Computed properties of Tl3Cl2I (P-6m2)

The formula and the starting structure were drawn at random, so another structure may well be more stable.

Method
GPAW relaxed the cell in PBE, with GPAW's PBE PAW data sets, plane waves to 550 eV, Gaussian smearing of 0.02 eV. A copy was also relaxed with the machine-learned potential MACE-MPA-0.

Computing times, on virtual CPUs of a shared server
Method | k-points | One run
PBE (GPAW) | 7×7×2 | 1.8 min on 2 CPUs
MACE-MPA-0 | n/a | under 1 s on 1 CPU
One run is the wall time to compute the 6-atom cell from scratch, at fixed geometry with those k-points, plus any analysis of its bands, orbitals and charges, which differs between methods.

Spin-orbit coupling is left out of the properties listed below, though the crystal holds I and Tl. The formation energy's elemental references include the I2 molecule.

Structure
{"space_group": "P-6m2 (No. 187)", "abc_angstrom": [4.585, 4.585, 12.379], "angles": [90, 90, 120], "sites": [["Cl", "2h", 0.3333, 0.6667, 0.341], ["I", "1a", 0, 0, 0], ["Tl", "2i", 0.6667, 0.3333, 0.1861], ["Tl", "1f", 0.6667, 0.3333, 0.5]]}

Stability
At 0 K, PBE finds no imaginary vibration at the zone centre.

Properties
Property | PBE | MACE-MPA-0
Band gap (eV) | 2.05 | n/a
Formation energy (eV/atom) | −0.922 | −0.991
Volume per atom (Å³) | 37.56 | 38.39
Bulk modulus (GPa) | 17 | 18
Harmonic-mean electron mass (m_e) | 0.274 | n/a
Harmonic-mean hole mass (m_e) | 0.42 | n/a
Shear modulus (GPa) | 5 | 4
Highest TO phonon at Γ (cm⁻¹) | 148 | 176

In PBE the gap is direct; the valence edge is mainly I p, Tl s and Cl p; the conduction edge is mainly Tl p.